Relaxed structures: Al0.25Ga0.75Sb/Al0.375Ga0.625As0.375Sb0.625 on GaSb(001)

Each layer is strained to the substrate's lattice, and an alloy is one quasirandom cell.

Bulk Al0.375Ga0.625As0.375Sb0.625, strained in its (001) plane (6 Al, 6 As, 10 Ga and 10 Sb atoms), relaxed in r2SCAN+rVV10:
32
Lattice="8.6394 0 0 0 8.6394 0 0 0 11.6014" pbc="T T T"
Al 0.124 8.524 0.733
Ga 4.203 0.003 0.777
Ga 0.011 4.418 0.812
Ga 4.314 4.324 0.869
As 2.166 4.346 2.174
As 6.474 4.356 2.167
As 2.165 8.606 2.183
Sb 6.467 8.621 2.172
Ga 2.153 2.169 3.457
Ga 6.483 2.284 3.539
Al 2.256 6.465 3.536
Al 6.362 6.36 3.637
Sb 0.027 2.201 5.015
Sb 4.29 2.191 5.029
Sb 0.022 6.444 5
As 4.277 6.431 5.015
Al 4.314 8.503 6.416
Ga 4.211 4.422 6.526
Al 8.638 8.633 6.473
Al 0.126 4.334 6.586
As 2.167 4.365 7.981
Sb 6.476 4.351 7.981
Sb 2.161 8.616 7.986
Sb 6.474 8.602 7.992
Ga 2.173 2.284 9.354
Ga 6.464 2.166 9.459
Ga 2.076 6.379 9.464
Ga 6.582 6.469 9.566
Sb 0.034 2.19 10.924
Sb 4.284 2.194 10.927
As 0.043 6.446 10.941
Sb 4.296 6.452 10.932

A superlattice of the two layers (16 Al, 10 As, 32 Ga and 38 Sb atoms), relaxed in r2SCAN:
96
Lattice="8.6394 0 0 0 8.6394 0 0 0 35.826" pbc="T T T"
Ga 4.299 4.401 0.72
Ga 4.328 8.542 0.686
Ga 0.016 4.323 0.828
Al 8.633 8.623 0.79
Sb 2.187 4.332 2.319
Sb 6.451 4.329 2.293
Sb 2.194 8.619 2.276
Sb 6.446 8.616 2.297
Al 2.188 2.145 3.825
Ga 6.442 2.156 3.82
Ga 6.465 6.47 3.85
Al 2.167 6.487 3.859
Sb 8.626 2.153 5.343
Sb 4.324 2.155 5.402
Sb 4.329 6.478 5.403
Sb 8.624 6.48 5.38
Ga 8.628 0.003 6.907
Ga 4.326 4.319 6.927
Ga 8.631 4.311 6.902
Ga 4.327 8.635 6.933
Sb 2.155 4.321 8.442
Sb 2.152 8.633 8.446
Sb 6.484 0.001 8.459
Sb 6.481 4.314 8.455
Al 2.157 2.16 9.993
Ga 6.477 2.158 9.99
Ga 2.157 6.474 9.986
Ga 6.479 6.477 9.983
Sb 4.331 2.156 11.534
Sb 8.624 2.163 11.529
Sb 4.325 6.483 11.527
Sb 8.632 6.476 11.518
Ga 4.327 0.001 13.08
Ga 4.339 4.319 13.06
Ga 8.62 4.324 13.053
Al 8.631 8.638 13.073
Sb 2.161 0.006 14.611
Sb 6.476 0.002 14.636
Sb 2.156 4.32 14.553
Sb 6.483 4.321 14.625
Al 2.146 2.192 16.132
Al 2.158 6.455 16.12
Ga 6.49 2.165 16.18
Ga 6.474 6.479 16.168
Sb 0.012 2.182 17.729
Sb 4.307 2.183 17.672
Sb 0.01 6.475 17.688
Sb 4.306 6.467 17.679
Ga 4.238 0.011 19.167
Ga 4.317 4.32 19.229
Al 0.106 8.63 19.245
Ga 0.004 4.349 19.269
Sb 6.446 0 20.647
As 2.189 4.336 20.591
As 6.449 4.345 20.597
As 2.204 8.628 20.608
Ga 2.188 2.178 21.908
Ga 6.454 2.3 22.004
Al 2.265 6.468 21.955
Al 6.358 6.356 22.07
Sb 0.032 2.206 23.442
Sb 0.028 6.443 23.425
Sb 4.29 2.195 23.516
As 4.276 6.43 23.458
Al 4.313 8.496 24.875
Al 0.002 8.635 24.907
Al 0.127 4.336 25.023
Ga 4.208 4.433 24.988
As 2.16 4.372 26.434
Sb 6.482 4.354 26.435
Sb 2.157 8.618 26.437
Sb 6.481 8.6 26.442
Ga 2.173 2.291 27.811
Ga 6.466 2.165 27.917
Ga 2.075 6.382 27.921
Ga 6.588 6.468 28.025
Sb 0.038 2.189 29.387
Sb 4.282 2.195 29.391
As 0.048 6.442 29.403
Sb 4.295 6.45 29.395
Ga 4.193 0 30.847
Al 0.134 8.519 30.793
Ga 4.314 4.324 30.947
Ga 0.015 4.417 30.884
As 6.478 4.355 32.248
Sb 6.477 8.611 32.211
As 2.165 4.347 32.264
As 2.157 8.601 32.269
Ga 2.14 2.169 33.551
Ga 6.5 2.256 33.586
Al 2.256 6.462 33.643
Al 6.366 6.378 33.704
Sb 0.005 2.18 35.115
Sb 4.314 2.171 35.067
Sb 0.004 6.449 35.104
As 4.299 6.452 35.098
